Relaxed surfaces of NaTbZnSe3 (Cmcm)

Miller indices refer to the conventional cell with roughly a = 4.1 Å, b = 13.5 Å, c = 10.8 Å. A slab's termination, or an adsorbate's site, needn't be the most stable one. Unless it was free, the lattice is the bulk crystal's, which may come from another functional.

A (010) slab (4 Na, 12 Se, 4 Tb and 4 Zn atoms), relaxed in r2SCAN+rVV10:
24
Lattice="4.0356 0 0 0 10.8992 0 0 0 28.6152" pbc="T T F"
Na 0 2.725 8.143
Se 2.018 0.785 9.099
Se 2.018 4.665 9.099
Se 0 8.174 9.866
Zn 2.018 2.725 10.585
Tb 0 5.518 10.964
Tb 0 10.831 10.964
Zn 2.018 8.174 11.335
Se 0 2.725 12.042
Se 2.018 6.225 12.812
Se 2.018 10.124 12.812
Na 0 8.174 14.208
Na 2.018 2.725 14.407
Se 0 0.775 15.803
Se 0 4.675 15.803
Se 2.018 8.174 16.573
Zn 0 2.725 17.28
Tb 2.018 0.068 17.652
Tb 2.018 5.381 17.652
Zn 0 8.174 18.03
Se 2.018 2.725 18.749
Se 0 6.234 19.517
Se 0 10.115 19.517
Na 2.018 8.174 20.472

A (001) slab (4 Na, 12 Se, 4 Tb and 4 Zn atoms), relaxed in r2SCAN+rVV10:
24
Lattice="4.0356 0 0 0 13.4001 0 0 0 26.2792" pbc="T T F"
Se 2.018 5.581 7.586
Zn 0 6.838 7.87
Na 0 3.411 8.566
Se 2.018 1.516 9.348
Se 0 8.594 9.442
Tb 2.018 6.854 10.354
Tb 0 0.053 10.524
Se 0 4.934 11.131
Se 2.018 11.532 11.255
Na 2.018 3.492 13.033
Zn 0 6.294 13.116
Se 2.018 7.834 13.123
Se 0 1.134 13.156
Na 0 10.192 13.246
Zn 2.018 12.994 13.163
Se 0 4.832 15.024
Se 2.018 11.634 15.149
Tb 2.018 6.753 15.756
Tb 0 0.154 15.926
Se 2.018 1.894 16.838
Se 0 8.216 16.931
Na 2.018 10.111 17.713
Zn 2.018 0.138 18.409
Se 0 12.281 18.693

A (010) slab (6 Na, 18 Se, 6 Tb and 6 Zn atoms), relaxed in r2SCAN+rVV10 with the first 14 atoms held:
36
Lattice="4.0356 0 0 0 10.8992 0 0 0 35.3152" pbc="T T F"
Na 0 8.174 14.225
Na 2.018 2.725 14.39
Se 0 0.778 15.805
Se 0 4.672 15.805
Se 2.018 8.174 16.569
Zn 0 2.725 17.239
Tb 2.018 0 17.658
Tb 2.018 5.45 17.658
Zn 0 8.174 18.076
Se 2.018 2.725 18.746
Se 0 6.228 19.511
Se 0 10.121 19.511
Na 2.018 8.174 20.925
Na 0 2.725 21.09
Na 0 2.725 8.143
Se 2.018 0.785 9.099
Se 2.018 4.665 9.099
Se 0 8.174 9.866
Zn 2.018 2.725 10.585
Tb 0 5.518 10.964
Tb 0 10.831 10.964
Zn 2.018 8.174 11.335
Se 0 2.725 12.042
Se 2.018 6.225 12.812
Se 2.018 10.124 12.812
Se 2.018 0.775 22.503
Se 2.018 4.675 22.503
Se 0 8.174 23.273
Zn 2.018 2.725 23.98
Tb 0 0.068 24.352
Tb 0 5.381 24.352
Zn 2.018 8.174 24.731
Se 0 2.725 25.449
Se 2.018 6.234 26.217
Se 2.018 10.115 26.217
Na 0 8.174 27.172
